Relaxed structures from a DFT study of interstitial Si in SiGe (F-43m)

They can include metastable forms and reference structures, such as a clean host or a free molecule. Learned potentials proposed many of the starting structures, and made any amorphous part.

A periodic cell (Ge128Si129), relaxed in DD-r2SCAN (7.7% exact exchange):
257
Lattice="-11.077 11.077 11.077 11.077 -11.077 11.077 11.077 11.077 -11.077" pbc="T T T"
Si 9.689 9.697 -9.691
Si 9.685 6.936 -6.923
Si 6.918 9.7 -6.92
Ge 13.843 5.55 -5.533
Ge 5.538 8.308 -5.537
Ge 11.081 8.31 -5.539
Ge 8.31 11.078 -5.539
Ge 5.539 13.845 -5.535
Si 6.926 6.921 -4.156
Si 4.155 9.692 -4.151
Si 9.698 9.693 -4.158
Si 6.928 12.46 -4.153
Si 4.154 15.231 -4.152
Si 9.693 4.159 -4.145
Si 12.464 6.931 -4.147
Ge 13.855 2.779 -2.768
Ge 5.543 5.528 -2.778
Ge 11.083 5.543 -2.767
Ge 16.615 5.537 -2.769
Ge 2.776 8.298 -2.77
Ge 8.319 8.304 -2.778
Ge 5.548 11.07 -2.77
Ge 2.768 13.846 -2.768
Si 4.15 1.383 -1.38
Si 15.231 1.389 -1.383
Si 6.927 4.149 -1.385
Si 1.386 4.15 -1.385
Si 12.465 4.155 -1.384
Si 4.168 6.909 -1.39
Si 9.698 6.921 -1.384
Si 6.939 9.68 -1.39
Si 4.168 12.466 -1.394
Si 4.153 17.996 -1.38
Ge 2.85 10.995 -0.063
Ge 2.767 0 0.003
Ge 8.307 -0.003 0.001
Ge 13.836 0.01 -0.003
Ge 19.385 0.004 0.003
Ge 0.004 2.769 0.004
Ge 5.541 2.765 0
Ge 11.084 2.762 -0.003
Ge 16.616 2.771 0.002
Ge 2.777 5.531 -0.005
Ge 8.335 5.512 -0.003
Ge 13.848 5.539 0.002
Ge 5.611 8.237 -0.016
Ge 0.012 8.286 -0.01
Ge 11.081 8.307 0.001
Ge 8.316 11.071 -0.005
Ge 5.547 13.835 0.003
Ge 2.758 16.618 0.006
Si 4.233 9.616 1.336
Si 4.155 -1.385 1.385
Si 9.689 -1.388 1.387
Si 15.211 -1.364 1.386
Si 1.385 1.384 1.387
Si 6.925 1.382 1.386
Si 12.459 1.385 1.387
Si 17.999 1.387 1.387
Si 4.158 4.149 1.385
Si 9.709 4.138 1.385
Si -1.385 4.152 1.385
Si 15.23 4.153 1.387
Si 1.393 6.907 1.387
Si 6.967 6.881 1.387
Si 12.464 6.922 1.386
Si 9.697 9.689 1.385
Si 6.939 12.453 1.386
Si 4.151 15.22 1.378
Si 1.377 18.015 1.385
Si 2.249 11.618 2.148
Ge 0.501 13.358 2.14
Ge 2.81 8.279 2.747
Ge 5.561 11.048 2.75
Ge -0.029 16.636 2.746
Ge 2.772 -2.767 2.77
Ge 8.305 -2.773 2.773
Ge 13.84 -2.763 2.77
Ge 19.374 -2.757 2.77
Ge 0 0.001 2.771
Ge 5.539 -0.001 2.77
Ge 11.075 -0.002 2.771
Ge 16.611 0.005 2.771
Ge -2.77 2.769 2.771
Ge 2.769 2.768 2.768
Ge 8.313 2.763 2.77
Ge 13.845 2.769 2.771
Ge -0.002 5.535 2.771
Ge 5.553 5.524 2.768
Ge 11.082 5.534 2.77
Ge 16.613 5.536 2.773
Ge -2.774 8.301 2.776
Ge 8.319 8.298 2.768
Ge 5.533 16.608 2.78
Ge -0.108 10.928 2.881
Si 2.884 13.92 2.874
Si 4.173 12.432 4.149
Si 1.371 15.238 4.138
Si 4.152 -4.151 4.159
Si 9.694 -4.153 4.156
Si 15.222 -4.146 4.157
Si 1.386 -1.384 4.153
Si 6.924 -1.383 4.156
Si 12.459 -1.382 4.158
Si -1.384 1.385 4.154
Si 4.151 1.383 4.15
Si 9.694 1.382 4.157
Si 15.229 1.387 4.158
Si 6.929 4.145 4.155
Si -4.154 4.153 4.157
Si 1.383 4.151 4.154
Si 12.464 4.153 4.157
Si -1.378 6.922 4.16
Si 4.168 6.903 4.155
Si 9.699 6.919 4.155
Si -4.156 9.696 4.157
Si 1.453 9.659 4.169
Si 6.938 9.685 4.155
Si -1.407 12.513 4.157
Si 6.926 15.226 4.162
Ge 8.31 -5.537 5.539
Ge 5.541 -2.768 5.538
Ge 11.078 -2.77 5.541
Ge 2.769 0 5.538
Ge 8.307 0.002 5.54
Ge 13.847 0 5.541
Ge -0.001 2.768 5.54
Ge 5.531 2.768 5.532
Ge 11.076 2.771 5.54
Ge -2.769 5.539 5.539
Ge 2.765 5.534 5.538
Ge 8.307 5.54 5.537
Ge 13.845 5.54 5.542
Ge -5.538 8.306 5.539
Ge 0.017 8.29 5.55
Ge 5.539 8.309 5.535
Ge 11.078 8.315 5.533
Ge -2.782 11.086 5.544
Ge 8.312 11.082 5.538
Ge -2.768 16.616 5.535
Ge 2.778 11.085 5.567
Ge 5.557 13.835 5.551
Ge 0.01 13.852 5.559
Si 6.922 -4.155 6.924
Si 12.463 -4.159 6.923
Si 4.152 -1.386 6.922
Si 9.691 -1.386 6.923
Si 1.384 1.384 6.922
Si 6.91 1.386 6.915
Si 12.461 1.386 6.924
Si -1.385 4.153 6.925
Si 4.147 4.152 6.918
Si 9.689 4.157 6.922
Si -4.153 6.924 6.925
Si 1.384 6.907 6.938
Si 6.921 6.927 6.92
Si 12.46 6.936 6.916
Si -6.923 9.691 6.925
Si -1.383 9.69 6.912
Si 4.161 9.691 6.936
Si 9.694 9.701 6.918
Si -4.165 12.46 6.932
Si 1.385 12.463 6.946
Si 6.939 12.464 6.936
Si 4.16 15.233 6.915
Ge 8.318 -8.307 8.318
Ge 11.079 -5.544 8.305
Ge 2.77 -2.764 8.313
Ge 8.307 -2.77 8.308
Ge 0.002 0 8.307
Ge 5.534 0 8.306
Ge 11.076 0 8.306
Ge -2.769 2.768 8.31
Ge 2.766 2.769 8.307
Ge 8.285 2.779 8.294
Ge -5.539 5.538 8.31
Ge -0.002 5.528 8.319
Ge 5.523 5.545 8.296
Ge 11.068 5.561 8.295
Ge -8.308 8.307 8.311
Ge -2.766 8.31 8.305
Ge 2.764 8.306 8.31
Ge 8.302 8.324 8.296
Ge -5.545 11.075 8.315
Ge -0.007 11.07 8.309
Ge 5.544 11.084 8.312
Ge -8.307 13.844 8.307
Ge -2.77 13.842 8.307
Si 9.699 -9.692 9.699
Si 6.923 -6.923 9.693
Si 4.155 -4.154 9.693
Si 9.691 -4.162 9.686
Si 1.386 -1.381 9.696
Si 6.917 -1.386 9.688
Si 12.456 -1.398 9.681
Si -1.381 1.384 9.692
Si 4.15 1.385 9.691
Si 9.662 1.38 9.662
Si 1.384 4.148 9.699
Si -4.154 4.153 9.695
Si 6.902 4.169 9.682
Si 12.464 4.183 9.665
Si -1.387 6.923 9.693
Si 4.147 6.928 9.693
Si 9.678 6.946 9.682
Si -9.692 9.696 9.691
Si -4.154 9.689 9.693
Si 1.38 9.692 9.693
Si 6.921 9.7 9.695
Si -1.386 12.458 9.693
Ge 10.952 2.891 10.955
Ge 8.219 5.629 11.049
Ge 8.307 -5.54 11.079
Ge 5.538 -2.77 11.079
Ge 2.769 0.002 11.08
Ge 8.291 0.012 11.07
Ge 0 2.766 11.081
Ge 5.53 2.777 11.071
Ge -2.771 5.538 11.079
Ge 2.765 5.54 11.078
Ge -5.539 8.305 11.079
Ge -0.003 8.307 11.079
Ge 5.506 8.341 11.074
Ge 11.071 8.317 11.072
Si 9.666 -1.418 12.413
Si 9.592 4.257 12.397
Si 6.92 -4.158 12.464
Si 4.153 -1.385 12.462
Si 1.385 1.385 12.464
Si 6.907 1.393 12.462
Si -1.384 4.155 12.462
Si 4.149 4.158 12.463
Si -4.159 6.917 12.466
Si 1.382 6.925 12.464
Si 6.872 6.975 12.465
Ge 2.77 -2.77 13.847
Ge 0.001 0.001 13.846
Ge 5.535 -0.001 13.847
Ge -2.767 2.772 13.848
Ge 2.768 2.77 13.847
Ge 8.281 2.809 13.821
Ge 0 5.539 13.847
Ge 5.524 5.553 13.846
Si 4.153 -4.155 15.233
Si 1.386 -1.381 15.228
Si -1.383 1.386 15.229
Si 4.152 1.383 15.232
Si 1.384 4.154 15.23
Si 6.905 4.167 15.231
Ge 2.769 -0.002 16.617
Ge 0.001 2.769 16.615
Ge 5.535 2.767 16.615
Ge 2.768 5.537 16.615
Si 1.385 1.385 18
Si 4.153 4.149 17.997
Si -1.384 4.151 17.999
Ge 0.001 0.003 19.385

A periodic cell (Ge128Si129, charge +2), relaxed in r2SCAN:
257
Lattice="-11.0935 11.0935 11.0935 11.0935 -11.0935 11.0935 11.0935 11.0935 -11.0935" pbc="T T T"
Si 9.706 9.708 -9.705
Ge 8.317 13.864 -8.318
Si 9.7 6.941 -6.929
Ge 8.316 5.55 -5.548
Ge 13.871 5.563 -5.539
Ge 11.094 8.323 -5.548
Ge 8.321 11.092 -5.55
Si 6.93 6.936 -4.162
Si 12.475 6.942 -4.154
Si 9.71 9.71 -4.164
Si 6.938 12.484 -4.167
Si 9.695 4.171 -4.149
Si 15.245 4.179 -4.141
Ge 8.316 2.772 -2.77
Ge 13.871 2.781 -2.758
Ge 5.551 5.537 -2.783
Ge 11.094 5.55 -2.77
Ge 8.329 8.315 -2.783
Ge 5.553 11.088 -2.789
Si 4.157 1.386 -1.386
Si 9.7 1.391 -1.379
Si 15.252 1.387 -1.376
Si 6.93 4.158 -1.384
Si 12.475 4.166 -1.379
Si 18.024 4.159 -1.384
Si 4.151 6.915 -1.405
Si 9.708 6.936 -1.384
Si 6.951 9.715 -1.405
Si 4.184 12.506 -1.418
Ge 5.601 8.265 -0.055
Ge 2.772 11.094 -0.081
Ge 2.772 0 0.001
Ge 8.317 -0.001 0.004
Ge 13.866 0 0.007
Ge 19.414 0.002 0.004
Ge 0.001 2.771 0.003
Ge 5.546 2.769 -0.001
Ge 11.094 2.772 0.003
Ge 16.64 2.775 0.005
Ge 2.778 5.532 -0.007
Ge 8.329 5.537 -0.005
Ge 13.867 5.549 0.004
Ge 11.097 8.32 -0.001
Ge 8.334 11.088 -0.007
Ge 5.557 13.879 -0.011
Ge 2.767 16.656 -0.007
Si 4.203 9.663 1.343
Si 1.342 12.524 1.344
Si 4.159 -1.384 1.387
Si 9.706 -1.384 1.388
Si 15.252 -1.386 1.39
Si 1.385 1.384 1.387
Si 6.932 1.386 1.389
Si 12.479 1.387 1.39
Si 18.025 1.385 1.388
Si 4.158 4.151 1.387
Si 9.71 4.156 1.39
Si 15.25 4.16 1.388
Si 1.359 6.903 1.361
Si 6.951 6.915 1.395
Si 12.48 6.934 1.389
Si 9.715 9.707 1.387
Si 6.963 12.506 1.361
Si 4.184 15.285 1.362
Si 1.386 18.037 1.387
Ge 2.772 -2.767 2.774
Ge 8.321 -2.769 2.775
Ge 13.866 -2.773 2.774
Ge 19.41 -2.769 2.772
Ge -0.001 0 2.774
Ge 5.545 0 2.774
Ge 11.092 0 2.774
Ge 16.639 0 2.774
Ge 2.772 2.768 2.774
Ge 8.321 2.77 2.772
Ge 13.866 2.774 2.774
Ge -0.009 5.532 2.779
Ge 5.553 5.532 2.768
Ge 11.096 5.545 2.772
Ge 16.635 5.545 2.775
Ge 2.772 8.239 2.774
Ge 8.334 8.313 2.768
Ge -0.083 11.094 2.774
Si 2.773 11.092 2.774
Ge 5.627 11.094 2.774
Ge 2.772 13.948 2.774
Ge -0.009 16.656 2.768
Si 9.71 -4.155 4.157
Si 15.25 -4.159 4.159
Si 4.159 -4.15 4.16
Si 1.385 -1.384 4.16
Si 6.932 -1.385 4.158
Si 12.479 -1.386 4.158
Si 18.025 -1.384 4.159
Si -1.388 1.386 4.159
Si 4.159 1.385 4.16
Si 9.706 1.385 4.159
Si 15.252 1.387 4.158
Si 1.385 4.151 4.16
Si 6.938 4.153 4.164
Si 12.481 4.16 4.159
Si 18.021 4.156 4.157
Si -1.407 6.915 4.153
Si 4.185 6.902 4.186
Si 9.713 6.928 4.164
Si 1.341 9.663 4.204
Si 6.964 9.681 4.186
Si -1.419 12.506 4.186
Si 4.203 12.525 4.204
Si 1.36 15.285 4.186
Ge 5.546 -2.768 5.548
Ge 11.094 -2.771 5.544
Ge 16.64 -2.774 5.542
Ge 2.772 0 5.547
Ge 8.317 0.002 5.544
Ge 13.865 0 5.541
Ge -0.002 2.769 5.548
Ge 5.543 2.771 5.545
Ge 11.091 2.775 5.542
Ge 16.637 2.772 5.545
Ge 8.322 5.544 5.546
Ge 13.864 5.549 5.544
Ge 11.095 8.323 5.545
Ge 8.329 -5.536 5.553
Ge -2.785 5.537 5.553
Ge 2.766 5.532 5.555
Ge -0.056 8.265 5.602
Ge 5.557 8.309 5.559
Ge -2.79 11.088 5.555
Ge 2.772 11.094 5.628
Ge 8.334 11.099 5.555
Ge -0.013 13.879 5.558
Ge 5.601 13.922 5.602
Si 6.93 -4.157 6.932
Si 12.475 -4.165 6.926
Si 4.157 -1.385 6.933
Si 9.7 -1.39 6.926
Si 15.252 -1.386 6.924
Si 1.387 1.386 6.933
Si 6.928 1.384 6.929
Si 12.479 1.387 6.924
Si -1.386 4.158 6.932
Si 4.162 4.153 6.939
Si 9.708 4.159 6.931
Si 15.256 4.166 6.926
Si -4.164 6.936 6.932
Si 6.943 6.923 6.945
Si 12.482 6.938 6.93
Si 9.713 9.704 6.939
Si -4.169 12.484 6.939
Si 1.393 6.915 6.953
Si -1.407 9.715 6.953
Si 4.184 9.682 6.965
Si 1.36 12.506 6.965
Si 6.951 12.473 6.953
Ge 8.329 -8.314 8.331
Ge 5.551 -5.536 8.331
Ge 11.094 -5.549 8.318
Ge 2.773 -2.769 8.322
Ge 8.316 -2.771 8.318
Ge 13.871 -2.78 8.305
Ge 0.002 -0.001 8.319
Ge 5.542 0.002 8.318
Ge 11.085 0.006 8.305
Ge -2.772 2.772 8.318
Ge 2.771 2.77 8.322
Ge 8.308 2.779 8.31
Ge 13.86 2.781 8.305
Ge -5.55 5.55 8.318
Ge -0.007 5.537 8.331
Ge 5.544 5.544 8.323
Ge 11.087 5.558 8.31
Ge -2.785 8.315 8.331
Ge 2.767 8.313 8.336
Ge 8.322 8.322 8.323
Ge -5.551 11.093 8.322
Ge -0.009 11.088 8.336
Ge 5.553 11.099 8.336
Ge -8.32 13.864 8.319
Si 9.71 -9.71 9.711
Si 12.475 -6.941 9.702
Si 4.156 -4.155 9.711
Si 9.694 -4.171 9.696
Si 1.386 -1.384 9.708
Si 6.924 -1.39 9.701
Si 12.453 -1.412 9.676
Si -1.38 1.391 9.702
Si 4.158 1.385 9.708
Si 9.687 1.38 9.688
Si -4.15 4.172 9.696
Si 1.389 4.156 9.711
Si 6.93 4.159 9.709
Si 12.486 4.179 9.689
Si -6.931 6.941 9.702
Si -1.386 6.936 9.71
Si 4.163 6.928 9.715
Si 9.708 6.936 9.709
Si -9.706 9.708 9.708
Si -4.166 9.71 9.711
Si 1.386 9.708 9.717
Si 6.938 9.704 9.715
Ge 11.038 2.828 11.039
Ge 8.316 -5.549 11.096
Ge 5.543 -2.771 11.096
Ge 11.08 -2.784 11.082
Ge 2.772 0.001 11.094
Ge 8.303 0.006 11.086
Ge 0.001 2.772 11.096
Ge 5.541 2.775 11.093
Ge -2.772 5.55 11.095
Ge 2.771 5.545 11.097
Ge 8.309 5.557 11.088
Ge -5.55 8.323 11.096
Ge -0.002 8.32 11.099
Ge 5.543 8.323 11.097
Ge 11.091 8.325 11.093
Si 9.7 -6.941 12.477
Si 6.924 -4.165 12.477
Si 4.156 -1.386 12.48
Si 9.674 -1.412 12.455
Si 1.388 1.387 12.48
Si 6.922 1.387 12.481
Si -1.38 4.166 12.477
Si 4.158 4.16 12.482
Si 9.687 4.179 12.488
Si -4.156 6.942 12.477
Si 1.387 6.934 12.482
Si 6.928 6.938 12.484
Ge 2.772 -2.773 13.867
Ge 8.303 -2.78 13.873
Ge 0.005 0 13.867
Ge 5.539 0.001 13.867
Ge -2.759 2.781 13.873
Ge 2.772 2.774 13.867
Ge 8.303 2.781 13.862
Ge 0.002 5.549 13.869
Ge 5.542 5.549 13.866
Ge -5.54 5.563 13.873
Si -4.143 4.179 15.246
Si 4.158 -4.159 15.252
Si 1.388 -1.386 15.254
Si 6.922 -1.386 15.254
Si -1.378 1.387 15.254
Si 4.156 1.387 15.254
Si 1.386 4.16 15.252
Si 6.925 4.166 15.257
Ge 5.541 -2.774 16.642
Ge 2.772 0 16.64
Ge 0.004 2.775 16.642
Ge 5.543 2.772 16.638
Ge 2.773 5.545 16.637
Si 4.158 -1.384 18.027
Si 1.386 1.385 18.027
Si -1.385 4.159 18.025
Si 4.156 4.156 18.023
Ge 2.771 -2.769 19.412
Ge 0.002 0.002 19.416

A periodic cell (Ge128Si129), relaxed in r2SCAN:
257
Lattice="-11.0935 11.0935 11.0935 11.0935 -11.0935 11.0935 11.0935 11.0935 -11.0935" pbc="T T T"
Si 9.704 9.712 -9.705
Si 9.699 6.947 -6.933
Ge 13.864 5.558 -5.543
Ge 5.546 8.321 -5.545
Ge 11.097 8.323 -5.547
Ge 8.322 11.095 -5.547
Ge 5.547 13.866 -5.543
Si 9.707 4.165 -4.151
Si 6.936 6.932 -4.162
Si 12.483 6.941 -4.154
Si 4.161 9.706 -4.157
Si 9.712 9.708 -4.164
Si 6.938 12.478 -4.159
Si 4.16 15.254 -4.158
Ge 13.876 2.783 -2.772
Ge 5.551 5.537 -2.782
Ge 16.639 5.545 -2.774
Ge 11.099 5.551 -2.771
Ge 2.78 8.311 -2.774
Ge 8.331 8.317 -2.782
Ge 5.556 11.087 -2.774
Ge 2.772 13.866 -2.772
Si 4.157 1.385 -1.383
Si 15.254 1.391 -1.386
Si 1.388 4.156 -1.387
Si 6.937 4.155 -1.387
Si 12.484 4.161 -1.386
Si 4.174 6.92 -1.392
Si 9.713 6.932 -1.386
Si 6.949 9.694 -1.392
Si 4.174 12.484 -1.396
Si 4.159 18.023 -1.382
Ge 2.852 11.015 -0.06
Ge 2.772 0 0.003
Ge 8.319 -0.003 0.001
Ge 13.856 0.011 -0.003
Ge 19.413 0.004 0.002
Ge 0.004 2.773 0.004
Ge 5.549 2.77 0
Ge 11.101 2.766 -0.003
Ge 16.641 2.775 0.002
Ge 2.781 5.539 -0.005
Ge 8.347 5.52 -0.003
Ge 13.868 5.547 0.002
Ge 0.012 8.298 -0.01
Ge 5.618 8.251 -0.015
Ge 11.097 8.319 0.001
Ge 8.328 11.087 -0.005
Ge 5.555 13.856 0.003
Ge 2.762 16.643 0.006
Si 4.238 9.632 1.34
Si 4.161 -1.387 1.387
Si 9.704 -1.39 1.389
Si 15.233 -1.366 1.388
Si 1.387 1.386 1.389
Si 6.935 1.384 1.388
Si 12.477 1.387 1.389
Si 18.026 1.389 1.389
Si 9.723 4.144 1.387
Si -1.387 4.159 1.387
Si 4.164 4.155 1.387
Si 15.252 4.159 1.388
Si 1.395 6.917 1.389
Si 6.976 6.891 1.389
Si 12.482 6.932 1.388
Si 9.712 9.704 1.387
Si 6.949 12.472 1.388
Si 4.157 15.243 1.381
Si 1.379 18.042 1.387
Ge 0.5 13.381 2.15
Si 2.254 11.634 2.158
Ge 2.776 -2.771 2.774
Ge 8.317 -2.777 2.777
Ge 13.86 -2.767 2.774
Ge 19.403 -2.761 2.774
Ge 0 0.001 2.775
Ge 5.547 -0.001 2.774
Ge 11.091 -0.002 2.775
Ge 16.635 0.005 2.775
Ge -2.774 2.773 2.775
Ge 2.773 2.773 2.773
Ge 8.326 2.767 2.774
Ge 13.865 2.773 2.775
Ge -0.002 5.543 2.775
Ge 5.561 5.532 2.772
Ge 11.098 5.543 2.774
Ge 16.637 5.543 2.777
Ge -2.779 8.313 2.781
Ge 2.815 8.29 2.751
Ge 8.332 8.31 2.772
Ge 5.571 11.064 2.754
Ge 5.542 16.633 2.784
Ge -0.029 16.662 2.75
Ge -0.109 10.943 2.884
Si 2.888 13.94 2.876
Si 1.374 15.259 4.142
Si 4.159 -4.157 4.165
Si 9.709 -4.159 4.163
Si 15.244 -4.152 4.163
Si 1.388 -1.386 4.159
Si 6.934 -1.385 4.162
Si 12.477 -1.384 4.164
Si 18.021 -1.379 4.163
Si -1.386 1.387 4.16
Si 4.157 1.385 4.156
Si 9.708 1.384 4.163
Si 15.252 1.39 4.164
Si -4.16 4.159 4.163
Si 1.385 4.157 4.16
Si 6.94 4.151 4.161
Si 12.482 4.159 4.163
Si -1.38 6.932 4.166
Si 4.174 6.913 4.162
Si 9.714 6.929 4.161
Si -4.162 9.71 4.163
Si 1.457 9.673 4.174
Si 6.949 9.699 4.161
Si 4.178 12.45 4.154
Si -1.409 12.531 4.163
Ge 8.322 -5.545 5.547
Ge 13.865 -5.548 5.546
Ge 5.549 -2.772 5.546
Ge 11.095 -2.774 5.55
Ge 2.773 0 5.546
Ge 8.319 0.002 5.549
Ge 13.867 0 5.55
Ge -0.001 2.772 5.548
Ge 5.54 2.772 5.54
Ge 11.093 2.775 5.549
Ge -2.774 5.547 5.547
Ge 2.769 5.542 5.547
Ge 8.319 5.548 5.545
Ge 13.865 5.548 5.55
Ge -5.547 8.318 5.547
Ge 5.547 8.321 5.543
Ge 11.094 8.327 5.541
Ge 8.325 11.099 5.547
Ge -2.772 16.64 5.544
Ge 0.017 8.303 5.557
Ge -2.786 11.102 5.551
Ge 2.782 11.102 5.576
Ge 0.011 13.872 5.568
Ge 5.565 13.856 5.558
Si 6.933 -4.161 6.934
Si 12.482 -4.164 6.934
Si 4.158 -1.388 6.932
Si 9.705 -1.388 6.933
Si 1.386 1.386 6.933
Si 6.92 1.388 6.926
Si 12.48 1.388 6.935
Si -1.388 4.159 6.935
Si 4.153 4.158 6.928
Si 9.704 4.163 6.932
Si -4.159 6.934 6.935
Si 1.386 6.917 6.948
Si 6.931 6.937 6.931
Si 12.478 6.946 6.926
Si -6.933 9.705 6.935
Si -1.385 9.705 6.922
Si 4.168 9.705 6.947
Si 9.709 9.715 6.928
Si -4.17 12.479 6.942
Si 6.948 12.482 6.946
Si 4.167 15.255 6.925
Si 1.387 12.481 6.957
Ge 8.33 -8.32 8.33
Ge 11.095 -5.552 8.317
Ge 2.774 -2.769 8.325
Ge 8.32 -2.774 8.32
Ge 0.002 0 8.32
Ge 5.542 0 8.318
Ge 11.093 0 8.319
Ge -2.773 2.772 8.323
Ge 2.771 2.773 8.32
Ge 8.298 2.783 8.307
Ge -5.547 5.546 8.323
Ge -0.002 5.537 8.331
Ge 5.532 5.553 8.309
Ge 11.084 5.569 8.307
Ge -8.32 8.319 8.323
Ge -2.77 8.323 8.317
Ge 2.768 8.318 8.322
Ge 8.315 8.336 8.309
Ge -5.553 11.092 8.327
Ge -0.008 11.086 8.322
Ge 5.553 11.1 8.325
Ge -8.32 13.865 8.32
Ge -2.774 13.862 8.32
Si 9.713 -9.706 9.713
Si 6.934 -6.933 9.707
Si 4.161 -4.161 9.707
Si 9.705 -4.169 9.701
Si 1.388 -1.384 9.71
Si 6.928 -1.388 9.703
Si 12.474 -1.399 9.696
Si -1.383 1.386 9.706
Si 4.156 1.387 9.705
Si 9.676 1.382 9.677
Si -4.161 4.159 9.709
Si 1.386 4.154 9.713
Si 6.912 4.175 9.696
Si 12.483 4.189 9.679
Si -1.389 6.933 9.708
Si 4.153 6.938 9.707
Si 9.693 6.956 9.696
Si -9.707 9.71 9.705
Si -4.16 9.704 9.707
Si 1.382 9.706 9.708
Si 6.932 9.714 9.709
Si -1.388 12.477 9.707
Ge 10.97 2.894 10.973
Ge 8.32 -5.548 11.095
Ge 5.546 -2.774 11.095
Ge 2.773 0.002 11.096
Ge 8.303 0.012 11.086
Ge 0 2.77 11.098
Ge 5.538 2.781 11.088
Ge -2.775 5.547 11.096
Ge 2.769 5.549 11.095
Ge 8.232 5.637 11.065
Ge -5.547 8.318 11.096
Ge -0.003 8.319 11.095
Ge 11.087 8.329 11.088
Ge 5.514 8.354 11.09
Si 9.679 -1.421 12.431
Si 9.607 4.263 12.415
Si 6.93 -4.165 12.482
Si 4.159 -1.387 12.48
Si 1.387 1.387 12.482
Si 6.917 1.395 12.481
Si -1.386 4.161 12.481
Si 4.155 4.164 12.481
Si -4.165 6.927 12.484
Si 1.384 6.935 12.482
Si 6.882 6.985 12.484
Ge 8.292 2.814 13.841
Ge 2.774 -2.774 13.868
Ge 0.001 0.001 13.866
Ge 5.543 -0.001 13.868
Ge -2.771 2.776 13.868
Ge 2.772 2.774 13.868
Ge 0 5.547 13.868
Ge 5.531 5.562 13.867
Si 4.159 -4.161 15.256
Si 1.388 -1.383 15.25
Si -1.385 1.388 15.252
Si 4.158 1.385 15.254
Si -4.157 4.155 15.262
Si 1.386 4.16 15.253
Si 6.915 4.174 15.254
Ge 2.773 -0.002 16.642
Ge 0.001 2.773 16.639
Ge 5.543 2.771 16.64
Si 1.387 1.387 18.026
Si -1.386 4.158 18.026
Si 4.159 4.156 18.024
Ge 0.001 0.003 19.413
